Relaxed structures: Fm-3m TiN(100) on P4/nmm AcOBr(001)

2 cells of TiN(100) on 1 of AcOBr(001), with [010] along [100]; the film is strained by +1.5% and +1.5% in the plane and −0.4% along its normal. The learned potential PET-MAD placed the film on the substrate, for up to three pairs of terminations. DFT then relaxed up to 6 Å on each side of the interface, with the rest of the substrate held and the rest of the film rigid, and the same atoms of each slab alone.

The interface (6 Ac, 6 Br, 12 N, 6 O and 12 Ti atoms), relaxed in r2SCAN+rVV10:
42
Lattice="4.2947 0 0 0 4.2947 0 0 0 48" pbc="T T F"
Br 2.14 0.006 7.062
Ac 0.003 2.153 8.618
O 0.008 0.003 9.846
O 2.153 2.152 9.845
Ac 2.152 0.003 11.089
Br 0 2.147 12.55
Br 2.147 0 14.57
Ac 0 2.147 16.061
O 0 0 17.308
O 2.147 2.147 17.308
Ac 2.147 0 18.556
Br 0 2.147 20.047
Br 2.147 0 22.067
Ac 4.294 2.15 23.553
O 4.294 0.003 24.799
O 2.146 2.15 24.799
Ac 2.147 0.003 26.042
Br 4.294 2.15 27.554
N 0 0 30.375
N 2.148 2.147 30.375
Ti 2.148 0 30.523
Ti 0 2.147 30.474
N 0 2.147 32.475
Ti 2.148 2.147 32.525
Ti 0.001 4.294 32.525
N 2.148 4.294 32.471
Ti 0.001 2.146 34.575
N 2.148 2.147 34.623
N 0.001 4.294 34.623
Ti 2.148 4.294 34.581
N 0.002 2.146 36.682
Ti 2.147 2.147 36.71
Ti 0 4.294 36.71
N 2.15 4.293 36.682
Ti 0.001 2.145 38.781
N 2.149 2.144 38.801
N 0.002 4.292 38.801
Ti 2.148 4.292 38.781
Ti 2.15 2.144 40.767
Ti 0.003 4.291 40.767
N 0.004 2.146 40.934
N 2.151 4.294 40.934

The strained slab of Fm-3m TiN(100) alone (12 N and 12 Ti atoms), relaxed in r2SCAN+rVV10:
24
Lattice="4.2947 0 0 0 4.2947 0 0 0 24" pbc="T T F"
N 4.287 0.018 6.715
N 2.14 2.165 6.715
Ti 2.14 0.018 6.869
Ti 4.287 2.165 6.869
N 2.14 0.018 8.835
N 4.287 2.165 8.835
Ti 4.287 0.018 8.885
Ti 2.14 2.165 8.885
Ti 2.14 0.018 10.934
Ti 4.287 2.165 10.934
N 4.287 0.018 10.978
N 2.14 2.166 10.978
N 2.141 0.018 13.039
N 4.289 2.165 13.039
Ti 4.286 0.019 13.066
Ti 2.139 2.166 13.066
Ti 2.14 0.017 15.137
Ti 4.287 2.164 15.137
N 4.289 0.017 15.157
N 2.141 2.164 15.157
Ti 4.289 0.016 17.123
Ti 2.142 2.163 17.123
N 2.143 0.018 17.29
N 4.29 2.166 17.29
